Relaxed structures: Pnma TiSi(210) on Fm-3m TaN(100)

2 cells of TiSi(210) on 10 of TaN(100), with [001] along [01-2]; the film is strained by +0.8% and −1.6% in the plane and +0.4% along its normal. The learned potential PET-MAD placed the film on the substrate, for up to three pairs of terminations. DFT then relaxed up to 6 Å on each side of the interface, with the rest of the substrate held and the rest of the film rigid, and the same atoms of each slab alone.

The interface (60 N, 40 Si, 60 Ta and 40 Ti atoms), relaxed in r2SCAN+rVV10:
200
Lattice="3.1032 9.3095 0 -9.3095 3.1032 0 0 0 38.4" pbc="T T F"
N -6.484 3.003 7.089
N -3.381 3.003 7.089
N -0.277 3.003 7.089
N -6.484 6.106 7.089
N -3.381 6.106 7.089
N -0.277 6.106 7.089
N -6.484 9.209 7.089
N -3.381 9.209 7.089
N -0.277 9.209 7.089
N 2.826 9.209 7.089
Ta -1.831 1.448 7.451
Ta -8.037 4.551 7.451
Ta -4.934 4.551 7.451
Ta -1.831 4.551 7.451
Ta 1.272 4.551 7.451
Ta -4.934 7.654 7.451
Ta -1.831 7.654 7.451
Ta 1.272 7.654 7.451
Ta -4.934 10.757 7.451
Ta -1.831 10.757 7.451
Ta -6.444 3.025 9.376
Ta -3.341 3.025 9.376
Ta -0.238 3.025 9.376
Ta -6.444 6.128 9.376
Ta -3.341 6.128 9.376
Ta -0.238 6.128 9.376
Ta -6.444 9.231 9.376
Ta -3.341 9.231 9.376
Ta -0.238 9.231 9.376
Ta 2.865 9.231 9.376
N -1.789 1.476 9.627
N -7.995 4.58 9.627
N -4.892 4.58 9.627
N -1.789 4.58 9.627
N 1.314 4.58 9.627
N -4.892 7.683 9.627
N -1.789 7.683 9.627
N 1.314 7.683 9.627
N -4.892 10.786 9.627
N -1.789 10.786 9.627
N -6.507 3.011 11.631
N -3.404 3.011 11.631
N -0.301 3.011 11.631
N -6.507 6.114 11.631
N -3.404 6.114 11.631
N -0.301 6.114 11.631
N -6.507 9.217 11.631
N -3.404 9.217 11.631
N -0.301 9.217 11.631
N 2.802 9.217 11.631
Ta -1.844 1.462 11.842
Ta -8.05 4.565 11.842
Ta -4.947 4.565 11.842
Ta -1.844 4.565 11.842
Ta 1.259 4.565 11.842
Ta -4.947 7.668 11.842
Ta -1.844 7.668 11.842
Ta 1.259 7.668 11.842
Ta -4.947 10.771 11.842
Ta -1.844 10.771 11.842
Ta -0.474 3.07 13.845
Ta -3.343 6.252 13.808
N -1.773 1.28 13.916
Ta -6.515 3.237 13.877
Ta -6.42 6.013 13.872
Ta -0.19 6.096 13.863
Ta 2.914 9.059 13.879
Ta -3.24 9.166 13.899
Ta -6.516 9.304 13.89
Ta -0.442 9.274 13.89
N -1.912 10.974 13.904
Ta -3.236 3.024 13.957
N 1.316 4.456 13.98
N -4.745 4.57 14.005
N -8.239 4.675 13.985
N 1.169 7.807 13.997
N -4.74 10.721 13.963
N -1.864 4.728 14.138
N -4.966 7.728 14.09
N -1.738 7.603 14.191
Ta -1.889 1.567 16.042
N -0.3 3.055 16.049
N -3.44 6.054 16.033
Ta -1.756 10.838 16.03
N -6.569 2.87 16.051
Ta -7.879 4.56 16.108
N -6.434 6.162 16.124
N -0.277 6.21 16.086
Ta 1.39 7.63 16.139
N -6.443 9.048 16.116
N -0.26 9.207 16.136
N 2.831 9.309 16.143
Ta -5.103 10.732 16.08
N -3.332 3.118 16.215
Ta -4.999 4.476 16.175
Ta 1.204 4.588 16.158
N -3.341 9.28 16.224
Ta -4.789 7.65 16.349
Ta -1.81 4.704 16.405
Ta -1.908 7.612 16.434
N -1.768 1.537 18.121
N -4.943 10.83 18.136
N -1.713 10.836 18.145
N 1.274 4.299 18.163
N -8.004 4.595 18.163
N 1.193 7.846 18.201
Ta -6.279 3.114 18.269
N -4.822 4.638 18.276
Ta -0.078 6.091 18.334
Ta -6.576 9.327 18.345
Ta -3.294 6.208 18.38
N -5.032 7.691 18.479
Ta 2.82 9.186 18.545
N -1.708 4.523 18.563
N -1.814 7.794 18.645
Ta -0.344 9.277 18.584
Ta -3.47 9.367 18.667
Ta -0.206 2.874 18.91
Ta -6.56 6.027 18.924
Ta -3.191 2.959 18.996
Si 1.4 5.474 20.539
Si -2.017 10.797 20.518
Ti -1.285 5.112 20.684
Ti -5.361 7.897 20.658
Si -0.17 0.918 20.792
Si -3.619 6.01 20.878
Ti -2.167 8.167 20.889
Ti -7.072 3.239 20.972
Ti 0.318 9.862 21.083
Si -1.533 2.77 21.321
Si 0.199 7.368 21.315
Ti -6.566 10.836 21.349
Si -5.814 5.33 21.382
Ti -8.216 6.196 21.439
Si -4.122 9.947 21.367
Ti -3.986 3.518 21.536
Si -1.242 6.401 23.018
Si -6.226 6.995 23.08
Si -4.679 11.577 23.139
Si -2.784 1.776 23.191
Ti 1.203 5.641 23.201
Ti -2.237 10.72 23.181
Ti -0.31 1.01 23.294
Ti -3.825 6.101 23.315
Ti -1.41 3.958 23.733
Ti -6.465 4.378 23.758
Si -2.44 8.281 23.826
Ti 0.121 8.6 23.75
Ti -4.898 9.025 23.766
Si 0.999 3.072 23.943
Si 2.532 7.697 23.901
Si -3.993 3.657 23.976
Si -5.377 2.576 25.539
Si 0.519 4.736 25.541
Si -3.796 7.269 25.556
Si 2.071 9.369 25.552
Ti -2.889 1.858 25.687
Ti -1.338 6.513 25.687
Ti -6.369 6.944 25.685
Ti -4.817 11.599 25.685
Ti 0.281 2.132 26.197
Ti -4.003 4.802 26.196
Ti 1.833 6.787 26.197
Ti -2.451 9.457 26.196
Si -1.577 3.927 26.338
Si -6.568 4.5 26.334
Si -0.025 8.582 26.338
Si -5.016 9.154 26.334
Si -7.906 3.415 27.951
Si -2.009 5.598 27.951
Si -6.354 8.07 27.951
Si -0.457 10.253 27.951
Ti -5.434 2.723 28.124
Ti 0.385 4.667 28.125
Ti -3.883 7.377 28.124
Ti 1.936 9.321 28.125
Si 0.198 2.193 28.736
Ti -2.246 2.994 28.657
Si -4.1 4.815 28.736
Ti -6.536 5.639 28.654
Si 1.75 6.848 28.736
Ti -0.694 7.649 28.657
Si -2.548 9.47 28.736
Ti -4.984 10.293 28.654
Ti -7.943 3.529 30.453
Ti -2.106 5.529 30.452
Ti -6.392 8.184 30.453
Ti -0.554 10.184 30.452
Si -1.098 1.234 30.584
Si 0.454 5.889 30.584
Si -4.56 6.364 30.587
Si -3.008 11.018 30.587
Ti 0.291 3.408 30.901
Ti -4.754 3.792 30.902
Ti 1.843 8.063 30.901
Ti -3.202 8.447 30.902
Si -2.332 3.107 31.33
Si -6.67 5.604 31.329
Si -0.78 7.762 31.33
Si -5.119 10.259 31.329

The strained slab of Pnma TiSi(210) alone (40 Si and 40 Ti atoms), relaxed in r2SCAN+rVV10:
80
Lattice="3.1032 9.3095 0 -9.3095 3.1032 0 0 0 24" pbc="T T F"
Si -0.125 0.645 6.621
Si 1.426 5.3 6.621
Si -3.531 5.942 6.621
Si -1.98 10.596 6.621
Ti -7.004 3.088 7.019
Ti -1.19 5.011 7.02
Ti -5.452 7.743 7.019
Ti 0.361 9.666 7.02
Si -1.352 2.539 7.324
Si -5.649 5.163 7.322
Si 0.2 7.194 7.324
Si -4.098 9.817 7.322
Ti -3.809 3.346 7.48
Ti -8.099 5.992 7.48
Ti -2.257 8 7.48
Ti -6.547 10.646 7.48
Si -2.661 1.589 9.181
Si -1.109 6.243 9.181
Si -6.126 6.709 9.18
Si -4.574 11.364 9.18
Ti -0.212 0.785 9.291
Ti 1.339 5.44 9.291
Ti -3.685 5.883 9.291
Ti -2.133 10.537 9.291
Ti -1.302 3.77 9.797
Ti -6.347 4.148 9.796
Ti 0.25 8.425 9.797
Ti -4.796 8.803 9.796
Si -3.87 3.452 9.991
Si -8.211 5.943 9.992
Si -2.319 8.107 9.991
Si -6.66 10.598 9.992
Si -5.236 2.378 11.601
Si 0.65 4.517 11.6
Si -3.684 7.033 11.601
Si 2.201 9.172 11.6
Ti -2.757 1.647 11.744
Ti -1.206 6.301 11.744
Ti -6.237 6.732 11.741
Ti -4.685 11.387 11.741
Ti 0.413 1.921 12.254
Ti -3.871 4.59 12.253
Ti 1.965 6.575 12.254
Ti -2.319 9.245 12.253
Si -1.445 3.716 12.394
Si -6.435 4.288 12.391
Si 0.107 8.37 12.394
Si -4.884 8.943 12.391
Si -7.774 3.204 14.008
Si -1.877 5.386 14.008
Si -6.222 7.858 14.008
Si -0.325 10.041 14.008
Ti -5.302 2.511 14.181
Ti 0.517 4.455 14.181
Ti -3.75 7.166 14.181
Ti 2.068 9.109 14.181
Ti -2.113 2.783 14.713
Ti -6.404 5.427 14.711
Ti -0.562 7.437 14.713
Ti -4.852 10.081 14.711
Si 0.331 1.982 14.792
Si -3.967 4.604 14.793
Si 1.882 6.636 14.792
Si -2.416 9.258 14.793
Ti -7.811 3.318 16.509
Ti -1.974 5.317 16.509
Ti -6.259 7.972 16.509
Ti -0.422 9.972 16.509
Si -0.966 1.022 16.64
Si 0.586 5.677 16.64
Si -4.428 6.152 16.643
Si -2.876 10.807 16.643
Ti 0.424 3.196 16.957
Ti -4.622 3.58 16.959
Ti 1.975 7.851 16.957
Ti -3.07 8.235 16.959
Si -2.2 2.896 17.386
Si -6.538 5.392 17.386
Si -0.648 7.55 17.386
Si -4.987 10.047 17.386
